Relaxed surfaces of AlP (F-43m)

Miller indices refer to the conventional cell with roughly a = 5.5 Å. A slab's termination, or an adsorbate's site, needn't be the most stable one. Unless it was free, the lattice is the bulk crystal's, which may come from another functional.

A (110) slab (8 Al and 8 P atoms), relaxed in r2SCAN+rVV10:
16
Lattice="3.868 0 0 0 5.4702 0 0 0 27.458" pbc="T T F"
P 1.934 1.434 6.784
Al 0 0.324 7.393
Al 1.934 2.656 8.803
P 0 4.026 8.911
P 1.934 1.321 10.8
Al 0 5.411 10.856
Al 1.934 2.67 12.744
P 0 4.039 12.778
P 1.934 1.304 14.68
Al 0 5.406 14.714
Al 1.934 2.676 16.602
P 0 4.056 16.658
P 1.934 1.291 18.547
Al 0 5.391 18.655
Al 1.934 3.059 20.065
P 0 4.169 20.674
